Relaxed structures from a DFT study of interstitial C near the interface of SiO2 on the polar faces of 4H-SiC

They can include metastable forms and reference structures, such as a clean host or a free molecule. Learned potentials proposed many of the starting structures, and made any amorphous part.

A periodic cell (C92H8O63Si120, charge +2), relaxed in r2SCAN:
283
Lattice="11.0972 0 0 -0.4268 11.089 0 -0.8096 0.6209 25.9901" pbc="T T T"
C 4.996 1.651 0.637
C 4.057 4.635 0.558
C 6.37 6.849 0.601
C 3.239 7.588 0.584
C 8.026 1.044 0.746
C 0.955 5.316 0.732
C 8.359 9.087 0.693
C 2.4 10.561 0.732
C 10.94 0.16 0.762
C 1.944 2.398 0.758
C 10.044 3.08 0.79
C 7.085 3.881 0.755
C 0.237 8.309 0.775
C 5.376 9.825 0.755
C 9.163 6.067 0.896
Si 2.757 5.851 1.201
Si 4.981 8.085 1.242
Si 3.675 2.877 1.285
Si 5.807 5.122 1.268
Si 1.96 8.831 1.333
Si 7.09 10.346 1.301
Si 1.54 0.673 1.388
Si 6.652 2.17 1.363
Si 0.641 3.579 1.392
Si -0.19 6.615 1.421
Si 10.065 9.551 1.381
Si 4.104 11.046 1.358
Si 9.693 1.381 1.511
Si 8.769 4.296 1.453
Si 7.942 7.412 1.473
C 2.77 5.848 3.119
C 4.94 8.06 3.146
C 6.641 2.157 3.236
C 3.665 2.899 3.178
C 5.774 5.126 3.16
C 1.953 8.805 3.208
C 7.079 10.322 3.2
C 4.087 11.04 3.229
C 1.527 0.677 3.257
C 9.649 1.399 3.335
C 0.657 3.619 3.257
C 8.766 4.356 3.291
C -0.214 6.588 3.268
C 7.921 7.352 3.29
C 10.053 9.541 3.254
Si 2.375 4.126 3.838
Si 4.485 6.349 3.808
Si 3.659 9.303 3.843
Si 6.213 0.437 3.877
Si 3.235 1.175 3.877
Si 0.258 1.9 3.933
Si 8.339 2.629 3.92
Si 5.356 3.393 3.85
Si 10.481 4.851 3.907
Si 7.474 5.604 3.878
Si 1.522 7.08 3.852
Si 9.632 7.835 3.922
Si 6.62 8.593 3.861
Si 0.671 10.039 3.887
Si 8.773 10.763 3.915
C 5.349 3.39 5.739
C 2.375 4.128 5.734
C 4.484 6.349 5.708
C 1.518 7.077 5.736
C 6.614 8.574 5.742
C 3.645 9.302 5.737
C 6.204 0.424 5.756
C 3.222 1.175 5.763
C 0.237 1.902 5.796
C 8.33 2.634 5.782
C 10.475 4.857 5.772
C 7.47 5.604 5.75
C 9.62 7.819 5.783
C 0.659 10.035 5.771
C 8.759 10.76 5.784
Si 1.517 0.673 6.418
Si 9.613 1.399 6.407
Si 6.617 2.143 6.396
Si 3.647 2.897 6.399
Si 0.671 3.633 6.398
Si 8.758 4.366 6.391
Si 5.757 5.119 6.373
Si 2.792 5.849 6.387
Si -0.186 6.584 6.391
Si 7.893 7.337 6.381
Si 4.912 8.069 6.382
Si 1.941 8.801 6.393
Si 10.047 9.542 6.42
Si 7.047 10.286 6.414
Si 4.071 11.025 6.4
C 5.748 5.117 8.247
C 7.885 7.338 8.245
C 1.503 0.674 8.296
C 9.601 1.396 8.268
C 6.603 2.131 8.268
C 3.638 2.89 8.288
C 0.667 3.633 8.265
C 8.753 4.363 8.256
C 2.782 5.846 8.278
C -0.189 6.586 8.255
C 4.908 8.066 8.267
C 1.932 8.799 8.276
C 10.037 9.542 8.291
C 7.038 10.285 8.294
C 4.058 11.021 8.288
Si 9.184 6.119 8.846
Si 7.896 0.923 8.934
Si 1.932 2.405 8.939
Si 10.06 3.112 8.869
Si 7.012 3.863 8.855
Si 4.054 4.613 8.932
Si 1.075 5.351 8.926
Si 6.185 6.835 8.905
Si 3.21 7.569 8.929
Si 0.221 8.306 8.917
Si 8.319 9.051 8.922
Si 5.33 9.786 8.936
Si 2.353 10.525 8.927
Si -0.641 11.271 8.928
Si 4.904 1.654 8.954
C 10.063 3.098 10.724
C 6.996 3.85 10.702
C 9.175 6.122 10.689
C 7.891 0.925 10.838
C 1.92 2.411 10.838
C 4.051 4.612 10.834
C 1.065 5.345 10.829
C 6.179 6.831 10.797
C 3.205 7.568 10.83
C 0.207 8.298 10.802
C 8.309 9.047 10.81
C 5.322 9.784 10.833
C 2.338 10.524 10.808
C -0.655 11.277 10.812
C 4.892 1.651 10.876
Si 8.743 4.357 11.125
Si 1.484 0.676 11.426
Si 5.782 5.094 11.412
Si -0.245 6.564 11.418
Si 7.894 7.301 11.411
Si 1.909 8.8 11.436
Si 10.026 9.545 11.417
Si 9.598 1.428 11.473
Si 6.616 2.163 11.473
Si 3.611 2.902 11.517
Si 0.615 3.624 11.473
Si 2.775 5.844 11.473
Si 4.912 8.06 11.481
Si 7.031 10.281 11.459
Si 4.029 10.996 11.49
C 8.741 4.338 12.847
C 1.48 0.676 13.28
C 5.818 5.079 13.293
C -0.281 6.534 13.319
C 7.905 7.271 13.305
C 1.882 8.795 13.309
C 10.02 9.559 13.284
C 7.022 10.279 13.345
C 9.587 1.452 13.445
C 6.622 2.171 13.409
C 0.567 3.625 13.42
C 2.784 5.856 13.376
C 4.921 8.051 13.421
C 4.015 10.975 13.402
C 3.585 2.919 13.477
Si 7.64 5.438 13.824
Si 8.358 2.878 13.907
Si 10.199 4.792 13.874
Si 4.55 6.295 13.944
Si 1.424 7.073 13.917
Si 9.6 7.816 13.874
Si 0.621 10.044 13.904
Si 8.731 10.779 13.95
Si 6.157 0.417 13.979
Si 3.165 1.144 13.977
Si 0.228 1.874 14.005
Si 5.348 3.409 13.982
Si 6.662 8.525 13.981
Si 2.243 4.193 14.062
Si 3.559 9.211 14.051
C 8.725 4.407 15.171
H 1.266 7.151 15.364
O 9.535 7.954 15.507
O 5.969 0.38 15.59
O 2.957 1.026 15.611
O 5.493 3.614 15.617
O 4.754 6.152 15.578
O 6.978 8.565 15.616
O 0.672 10.212 15.551
O 8.728 10.525 15.584
O 0.427 1.663 15.668
O 1.96 4.475 15.68
O 3.332 8.919 15.67
Si 8.475 9.014 16.148
Si 1.528 0.548 16.233
H 8.706 4.451 16.257
Si 5.139 4.896 16.539
Si 6.135 0.724 17.142
H 10.36 1.741 17.057
Si 2.359 5.113 17.124
O 2.414 6.729 17.131
Si 3.056 8.224 17.125
O 7.371 1.758 17.234
O 3.835 4.53 17.429
O 6.206 5.278 17.687
O 8.71 8.963 17.724
O 4.818 1.45 17.774
O 4.496 8.161 17.848
O 1.203 11.51 17.84
O 9.95 1.527 17.908
O 5.997 10.405 17.903
O 2.059 9.097 18.059
Si 8.518 2.112 18.306
O 1.459 4.573 18.368
O 8.588 3.73 18.487
O 8.846 6.436 18.622
Si 5.527 9.065 18.683
Si 8.337 7.949 18.918
Si 1.446 10.311 18.926
O 6.737 8.077 19.095
Si 4.485 2.203 19.172
O 2.917 2.576 19.337
Si 5.782 5.034 19.268
Si 8.575 5.049 19.419
O 5.402 3.479 19.459
O 0.029 9.979 19.623
O 8.055 1.361 19.674
Si 1.774 3.649 19.671
H 4.728 5.926 19.749
O 7.135 5.238 20.14
O 4.825 9.547 20.056
O 0.397 2.93 20.156
O 2.448 10.639 20.186
O 4.903 1.155 20.328
O 9.062 8.461 20.264
O 9.678 4.821 20.576
Si 3.991 10.757 20.698
Si 10.042 9.638 20.756
O 2.242 4.554 20.987
Si 8.558 1.062 21.163
Si -0.713 3.507 21.195
O 9.164 10.908 21.223
O 9.345 2.387 21.669
O 0.875 6.596 21.864
O 7.273 0.806 22.122
O -0.288 9.022 22.067
Si 1.35 5.085 22.225
O 4.395 10.694 22.288
O 0.096 4.101 22.482
Si 0.033 7.631 22.765
Si 5.569 11.535 23.037
O 9.738 6.894 23.26
O 2.022 5.154 23.714
O 5.327 1.713 23.777
O 5.534 6.451 23.947
O 8.702 4.463 24.093
C 4.249 6.607 24.114
O 3.775 7.787 24.056
O 0.986 7.898 24.075
O 7.168 8.485 24.111
O 2.78 1.551 24.331
O 4.183 3.837 24.279
O 2.467 10.012 24.325
O 6.121 10.7 24.319
O 8.769 10.661 24.296
O 0.123 11.296 24.318
O 9.943 2.196 24.353
Si 9.417 5.874 24.444
Si 4.18 2.278 24.735
Si 3.283 5.083 24.691
Si 2.306 8.476 24.755
Si 7.436 9.937 24.822
Si 10.216 0.691 24.89
Si 1.63 11.303 24.878
Si 6.512 7.327 24.986
Si 8.834 3.139 25.064
O 7.541 2.097 25.329
O -0.327 5.843 25.323
O 8.067 6.571 25.35
H 1.061 3.016 25.651
H 6.322 4.425 25.652
H -0.61 8.91 25.669
H 4.559 10.492 25.655

A periodic cell (C92H8O63Si120, charge +2), relaxed in r2SCAN:
283
Lattice="11.0972 0 0 -0.4268 11.089 0 -0.8096 0.6209 25.9901" pbc="T T T"
C 3.227 7.563 0.535
C 5.007 1.631 0.648
C 4.22 4.645 0.635
C 0.992 5.289 0.712
C 6.37 6.814 0.709
C 8.354 9.042 0.7
C 5.379 9.796 0.747
C 2.402 10.533 0.729
C 10.939 0.125 0.761
C 8.031 1.012 0.763
C 1.982 2.389 0.756
C 10.068 3.044 0.795
C 7.119 3.849 0.847
C 0.234 8.286 0.8
C 9.187 6.035 0.928
Si 2.814 5.825 1.179
Si 4.979 8.053 1.235
Si 3.72 2.877 1.288
Si 1.96 8.805 1.336
Si 7.094 10.311 1.302
Si 1.55 0.656 1.376
Si 6.665 2.134 1.397
Si 0.668 3.556 1.385
Si 5.877 5.116 1.426
Si -0.165 6.584 1.429
Si 10.059 9.521 1.39
Si 4.109 11.019 1.355
Si 9.702 1.349 1.519
Si 8.81 4.265 1.496
Si 7.961 7.384 1.5
C 2.796 5.824 3.112
C 4.941 8.038 3.148
C 1.538 0.657 3.249
C 3.689 2.882 3.187
C 1.965 8.782 3.21
C 7.087 10.296 3.204
C 4.096 11.016 3.228
C 9.661 1.374 3.343
C 6.652 2.127 3.265
C 0.678 3.598 3.256
C 8.794 4.329 3.327
C 5.813 5.102 3.265
C -0.192 6.56 3.277
C 7.942 7.328 3.318
C 10.059 9.519 3.262
Si 2.396 4.106 3.837
Si 4.501 6.332 3.833
Si 3.669 9.282 3.847
Si 6.222 0.408 3.887
Si 3.247 1.157 3.873
Si 0.272 1.88 3.931
Si 8.354 2.603 3.939
Si 5.373 3.364 3.888
Si 10.507 4.828 3.921
Si 7.512 5.585 3.927
Si 1.541 7.056 3.851
Si 9.651 7.812 3.934
Si 6.63 8.567 3.866
Si 0.68 10.019 3.883
Si 8.781 10.739 3.921
C 2.389 4.113 5.736
C 4.495 6.335 5.726
C 1.532 7.06 5.737
C 6.624 8.556 5.749
C 3.654 9.286 5.741
C 6.212 0.403 5.766
C 3.232 1.157 5.762
C 0.248 1.885 5.796
C 8.342 2.615 5.798
C 5.361 3.368 5.766
C 10.492 4.84 5.784
C 7.493 5.588 5.785
C 9.635 7.802 5.794
C 0.669 10.019 5.768
C 8.767 10.742 5.79
Si 1.527 0.656 6.416
Si 9.625 1.381 6.411
Si 6.628 2.122 6.408
Si 3.656 2.878 6.405
Si 0.685 3.615 6.4
Si 8.775 4.347 6.406
Si 5.771 5.103 6.386
Si 2.802 5.833 6.392
Si -0.172 6.568 6.396
Si 7.908 7.324 6.394
Si 4.921 8.056 6.389
Si 1.95 8.786 6.391
Si 10.058 9.526 6.422
Si 7.055 10.268 6.42
Si 4.079 11.008 6.402
C 1.51 0.66 8.294
C 9.61 1.382 8.271
C 6.613 2.117 8.276
C 3.645 2.876 8.291
C 0.676 3.618 8.266
C 8.763 4.35 8.267
C 5.757 5.107 8.256
C 2.789 5.834 8.28
C -0.181 6.575 8.258
C 7.893 7.33 8.256
C 4.917 8.056 8.272
C 1.938 8.788 8.274
C 10.044 9.53 8.294
C 7.046 10.272 8.3
C 4.065 11.008 8.289
Si 9.191 6.109 8.849
Si 7.904 0.91 8.938
Si 1.939 2.391 8.936
Si 10.068 3.098 8.868
Si 7.019 3.85 8.86
Si 4.062 4.6 8.929
Si 1.08 5.339 8.923
Si 6.192 6.826 8.911
Si 3.216 7.561 8.924
Si 0.228 8.295 8.917
Si 8.327 9.042 8.928
Si 5.337 9.776 8.938
Si 2.359 10.514 8.925
Si -0.633 11.259 8.928
Si 4.912 1.64 8.954
C 10.063 3.09 10.719
C 6.998 3.843 10.705
C 9.178 6.116 10.692
C 7.895 0.918 10.841
C 1.925 2.401 10.831
C 4.056 4.603 10.827
C 1.066 5.339 10.821
C 6.182 6.826 10.803
C 3.21 7.568 10.82
C 0.21 8.291 10.801
C 8.312 9.042 10.815
C 5.325 9.778 10.836
C 2.341 10.518 10.806
C -0.651 11.269 10.811
C 4.899 1.64 10.873
Si 8.746 4.35 11.121
Si 1.487 0.67 11.422
Si 5.785 5.089 11.413
Si 2.78 5.844 11.445
Si -0.243 6.558 11.415
Si 7.897 7.296 11.415
Si 1.911 8.796 11.431
Si 10.029 9.539 11.417
Si 9.602 1.423 11.469
Si 6.619 2.158 11.474
Si 3.619 2.891 11.5
Si 0.615 3.614 11.455
Si 4.913 8.057 11.481
Si 7.032 10.276 11.461
Si 4.032 10.989 11.491
C 8.74 4.336 12.843
C 1.479 0.672 13.277
C 5.819 5.079 13.297
C 2.79 5.861 13.329
C -0.282 6.532 13.316
C 7.905 7.27 13.311
C 1.88 8.793 13.302
C 10.019 9.556 13.284
C 7.018 10.28 13.347
C 9.588 1.453 13.436
C 6.62 2.172 13.412
C 3.59 2.91 13.449
C 0.566 3.617 13.388
C 4.917 8.052 13.424
C 4.012 10.972 13.406
Si 7.643 5.435 13.824
Si 8.36 2.876 13.902
Si 10.204 4.787 13.861
Si 4.543 6.295 13.931
Si 1.429 7.065 13.893
Si 9.599 7.816 13.88
Si 0.619 10.041 13.901
Si 8.73 10.783 13.939
Si 6.154 0.421 13.98
Si 3.161 1.143 13.974
Si 0.227 1.873 13.995
Si 5.342 3.41 13.98
Si 2.256 4.188 13.972
Si 6.659 8.526 13.981
Si 3.55 9.209 14.054
C 8.734 4.404 15.165
H 1.284 7.135 15.34
O 9.528 7.969 15.514
O 0.666 10.213 15.549
O 5.955 0.407 15.591
O 2.943 1.034 15.61
O 5.447 3.622 15.62
O 1.996 4.498 15.561
O 4.705 6.156 15.571
O 6.971 8.58 15.617
O 8.726 10.546 15.573
O 0.41 1.665 15.662
O 3.295 8.918 15.673
Si 8.467 9.038 16.139
Si 1.511 0.553 16.228
H 8.723 4.451 16.249
Si 5.083 4.904 16.538
Si 2.3 5.118 17.01
Si 6.099 0.777 17.139
H 10.312 1.719 17.075
O 2.345 6.731 17.14
Si 2.992 8.232 17.127
O 7.34 1.807 17.236
O 3.764 4.561 17.425
O 6.152 5.293 17.683
O 8.685 9.034 17.718
O 1.593 0.428 17.841
O 4.788 1.527 17.756
O 9.899 1.557 17.936
O 4.428 8.193 17.862
O 5.937 10.457 17.911
O 1.249 4.404 18.021
O 1.986 9.096 18.066
Si 8.483 2.209 18.292
O 8.602 3.831 18.393
O 8.823 6.527 18.61
Si 5.468 9.106 18.675
Si 8.286 8.028 18.907
Si 1.399 10.322 18.939
O 6.684 8.114 19.053
Si 4.423 2.264 19.154
O 2.85 2.643 19.293
Si 5.756 5.08 19.273
Si 1.63 3.672 19.407
Si 8.567 5.119 19.364
O 5.321 3.543 19.486
O 7.982 1.605 19.715
O -0.009 10.007 19.668
H 4.739 6.005 19.767
O 0.355 2.945 20.101
O 7.137 5.253 20.111
O 4.793 9.59 20.059
O 2.412 10.653 20.188
O 4.825 1.207 20.304
O 8.963 8.569 20.264
O 1.998 4.949 20.402
O 9.7 4.895 20.501
Si 3.955 10.802 20.696
Si 9.932 9.758 20.753
O 9.088 11.072 21.131
Si 8.514 1.241 21.179
Si -0.687 3.601 21.162
O 9.37 2.524 21.717
Si 1.248 5.457 21.703
O 0.649 6.937 21.715
O 7.251 0.956 22.151
O -0.56 9.204 22.165
O 0.25 4.338 22.313
O 4.393 10.759 22.275
O 2.504 5.525 22.821
Si -0.212 7.793 22.795
Si 5.568 11.574 23.052
O 9.603 6.878 23.259
O 3.055 7.531 23.632
C 3.072 6.247 23.674
O 5.312 1.715 23.838
O 8.731 4.42 24.096
O 0.659 8.03 24.156
O 6.924 8.332 24.182
O 2.751 1.505 24.332
O 9.888 2.103 24.333
O 4 3.793 24.259
O 2.414 9.977 24.287
O 8.743 10.511 24.32
O 6.141 10.667 24.268
O 0.087 11.244 24.327
O 5.517 5.936 24.386
Si 9.389 5.852 24.472
Si 2.113 8.462 24.709
Si 4.125 2.256 24.756
Si 7.372 9.8 24.82
Si 10.163 0.597 24.888
Si 4.072 5.246 24.887
Si 1.598 11.267 24.876
Si 8.834 3.094 25.07
Si 6.38 7.112 25.071
O 7.522 2.084 25.349
O -0.304 5.801 25.291
O 8.079 6.53 25.406
H 1.11 3.015 25.649
H 4.558 10.465 25.646
H 6.388 4.4 25.75
H -0.625 8.889 25.698

A periodic cell (C92H8O63Si120, charge +1, net moment 1 μB), relaxed in r2SCAN:
283
Lattice="11.0972 0 0 -0.4268 11.089 0 -0.8096 0.6209 25.9901" pbc="T T T"
C 4.08 4.621 0.507
C 3.183 7.585 0.54
C 7.973 1.025 0.741
C 4.95 1.634 0.651
C 0.966 5.285 0.684
C 6.206 6.867 0.651
C 8.303 9.043 0.699
C 10.873 0.119 0.766
C 1.902 2.38 0.752
C 10.012 3.046 0.779
C 7.053 3.883 0.765
C 9.193 6.046 0.843
C 0.186 8.291 0.803
C 5.319 9.819 0.754
C 2.336 10.565 0.757
Si 2.749 5.818 1.15
Si 3.639 2.884 1.245
Si 5.761 5.12 1.283
Si 4.897 8.086 1.268
Si 1.898 8.823 1.333
Si 7.049 10.319 1.278
Si 1.474 0.666 1.389
Si 6.615 2.169 1.354
Si 0.608 3.569 1.373
Si 8.749 4.305 1.419
Si -0.212 6.576 1.427
Si 7.896 7.334 1.363
Si 10.002 9.512 1.39
Si 4.053 11.042 1.364
Si 9.643 1.362 1.502
C 2.755 5.836 3.097
C 6.607 2.147 3.233
C 3.631 2.893 3.159
C 0.626 3.604 3.249
C 5.743 5.112 3.174
C 7.887 7.318 3.23
C 4.885 8.06 3.162
C 1.921 8.794 3.21
C 7.042 10.306 3.187
C 4.048 11.03 3.234
C 1.482 0.665 3.259
C 9.611 1.383 3.331
C 8.742 4.343 3.276
C -0.212 6.564 3.277
C 10.012 9.52 3.26
Si 5.321 3.383 3.84
Si 2.346 4.118 3.816
Si 4.455 6.336 3.803
Si 1.504 7.062 3.843
Si 6.596 8.566 3.827
Si 3.621 9.298 3.85
Si 6.181 0.425 3.864
Si 3.197 1.173 3.861
Si 0.219 1.891 3.923
Si 8.308 2.623 3.903
Si 10.454 4.837 3.894
Si 7.449 5.59 3.857
Si 9.595 7.801 3.89
Si 0.631 10.023 3.879
Si 8.735 10.747 3.904
C 6.176 0.414 5.75
C 5.32 3.379 5.736
C 2.349 4.122 5.724
C 7.447 5.593 5.741
C 4.458 6.34 5.707
C 1.5 7.069 5.735
C 6.591 8.56 5.723
C 3.616 9.297 5.743
C 3.192 1.169 5.756
C 0.207 1.893 5.792
C 8.303 2.625 5.774
C 10.45 4.845 5.767
C 9.591 7.803 5.765
C 0.631 10.024 5.767
C 8.73 10.75 5.778
Si 1.489 0.665 6.406
Si 9.585 1.391 6.394
Si 6.591 2.135 6.383
Si 3.619 2.89 6.386
Si 0.646 3.625 6.385
Si 8.733 4.357 6.377
Si 5.734 5.109 6.359
Si 2.768 5.84 6.378
Si -0.21 6.574 6.373
Si 7.869 7.324 6.363
Si 4.889 8.061 6.368
Si 1.916 8.793 6.387
Si 10.017 9.527 6.401
Si 7.019 10.273 6.397
Si 4.043 11.02 6.39
C 8.733 4.357 8.249
C 5.728 5.111 8.24
C -0.209 6.581 8.245
C 7.864 7.332 8.235
C 1.482 0.668 8.29
C 9.58 1.39 8.26
C 6.582 2.126 8.26
C 3.616 2.885 8.282
C 0.647 3.627 8.258
C 2.762 5.84 8.274
C 4.888 8.061 8.26
C 1.911 8.795 8.274
C 10.015 9.534 8.281
C 7.016 10.278 8.284
C 4.037 11.018 8.283
Si 6.993 3.858 8.843
Si 9.164 6.114 8.832
Si 7.875 0.917 8.921
Si 4.884 1.65 8.943
Si 1.912 2.4 8.929
Si 10.041 3.107 8.857
Si 4.035 4.608 8.921
Si 1.055 5.346 8.915
Si 6.165 6.831 8.892
Si 3.19 7.564 8.919
Si 0.201 8.3 8.905
Si 8.298 9.046 8.908
Si 5.31 9.782 8.924
Si 2.333 10.521 8.919
Si -0.661 11.265 8.914
C 10.049 3.097 10.716
C 6.982 3.85 10.692
C 9.16 6.121 10.679
C 7.876 0.923 10.829
C 1.906 2.41 10.833
C 4.036 4.61 10.827
C 1.05 5.344 10.823
C 6.164 6.83 10.788
C 3.19 7.567 10.824
C 0.192 8.296 10.793
C 8.293 9.046 10.801
C 5.307 9.783 10.827
C 2.324 10.524 10.805
C -0.669 11.275 10.803
C 4.877 1.65 10.87
Si 8.729 4.356 11.113
Si 1.47 0.676 11.418
Si 5.768 5.093 11.4
Si -0.26 6.562 11.406
Si 7.879 7.3 11.398
Si 1.893 8.799 11.426
Si 10.011 9.544 11.405
Si 7.016 10.281 11.448
Si 9.585 1.427 11.46
Si 6.603 2.164 11.459
Si 3.598 2.901 11.508
Si 0.602 3.623 11.465
Si 2.761 5.844 11.464
Si 4.898 8.06 11.471
Si 4.018 10.998 11.485
C 8.732 4.341 12.837
C 1.47 0.679 13.275
C 5.809 5.082 13.282
C -0.292 6.536 13.308
C 7.894 7.273 13.294
C 1.871 8.797 13.3
C 10.01 9.561 13.274
C 7.012 10.283 13.337
C 9.578 1.455 13.436
C 6.613 2.177 13.394
C 0.559 3.627 13.419
C 2.776 5.859 13.372
C 4.911 8.055 13.414
C 4.011 10.98 13.406
C 3.577 2.921 13.47
Si 7.63 5.44 13.812
Si 8.349 2.881 13.894
Si 10.189 4.795 13.864
Si 4.546 6.299 13.937
Si 1.413 7.074 13.907
Si 9.589 7.818 13.86
Si 0.611 10.047 13.897
Si 8.722 10.782 13.936
Si 6.158 0.429 13.975
Si 3.157 1.148 13.973
Si 0.218 1.876 14.003
Si 5.34 3.413 13.975
Si 6.653 8.529 13.972
Si 3.547 9.216 14.04
Si 2.24 4.195 14.057
C 8.713 4.409 15.162
H 1.25 7.149 15.354
O 9.527 7.955 15.491
O 0.664 10.216 15.545
O 6.021 0.439 15.593
O 2.95 1.032 15.606
O 5.496 3.621 15.61
O 4.775 6.162 15.57
O 6.974 8.572 15.606
O 8.724 10.532 15.57
O 0.415 1.663 15.667
O 1.983 4.473 15.678
O 3.311 8.94 15.658
Si 8.473 9.02 16.132
Si 1.521 0.552 16.23
H 8.694 4.452 16.248
Si 5.168 4.91 16.535
H 10.373 1.73 17.117
Si 2.383 5.126 17.116
O 2.42 6.742 17.109
Si 3.046 8.243 17.113
Si 6.185 0.758 17.153
O 7.411 1.798 17.308
O 3.865 4.563 17.432
O 6.259 5.278 17.668
O 8.729 8.976 17.703
O 1.634 0.428 17.836
O 4.854 1.462 17.78
O 4.498 8.188 17.806
O 6.044 10.417 17.879
O 9.975 1.522 17.975
O 2.048 9.102 18.061
Si 8.566 2.166 18.377
O 1.488 4.587 18.357
O 8.703 3.785 18.514
Si 5.547 9.071 18.636
O 8.933 6.491 18.687
Si 8.349 7.988 18.915
Si 1.449 10.325 18.932
O 6.739 8.052 19.022
Si 4.54 2.227 19.178
O 2.984 2.63 19.349
Si 5.87 5.043 19.262
O 5.488 3.485 19.445
Si 8.685 5.089 19.474
O 0.035 10.013 19.645
Si 1.858 3.725 19.69
H 4.814 5.931 19.741
O 8.091 1.483 19.772
O 4.847 9.554 20.005
O 7.217 5.248 20.142
O 0.51 3.002 20.234
O 2.479 10.656 20.168
O 4.942 1.165 20.33
O 8.977 8.605 20.257
O 9.791 4.886 20.634
Si 4.028 10.762 20.669
Si 10.023 9.712 20.773
O 2.368 4.699 20.927
Si 8.624 1.187 21.257
Si -0.559 3.611 21.301
O 9.215 11.017 21.271
O 9.467 2.494 21.73
O 0.994 6.731 21.891
O -0.362 9.022 22.058
O 7.325 0.914 22.212
Si 1.582 5.254 22.234
O 4.467 10.652 22.244
O 0.341 4.227 22.534
Si -0.033 7.629 22.756
Si 5.618 11.482 23.061
O 9.778 6.727 23.157
O 3.179 8.071 23.43
C 4.39 8.13 23.501
O 2.481 5.477 23.581
O 5.265 1.517 23.893
O 8.77 4.404 24.069
O 4.193 3.709 24.226
O 0.703 8.008 24.173
O 6.151 10.508 24.237
O 9.81 2.061 24.323
O 5.022 6.056 24.278
O 6.979 8.189 24.294
O 8.749 10.436 24.319
O 0.034 11.275 24.327
O 2.675 1.589 24.354
O 2.349 10.092 24.357
Si 9.532 5.805 24.459
Si 3.665 5.147 24.638
Si 2.075 8.561 24.74
Si 4.124 2.208 24.767
Si 5.615 7.485 24.804
Si 7.405 9.692 24.837
Si 1.518 11.361 24.917
Si 9.674 11.665 24.896
Si 8.793 3.099 25.048
O -0.124 5.633 25.244
O 7.471 2.084 25.326
O 8.494 6.624 25.391
H 1.009 3.009 25.647
H 6.297 4.471 25.662
H -0.675 8.875 25.701
H 4.487 10.485 25.652
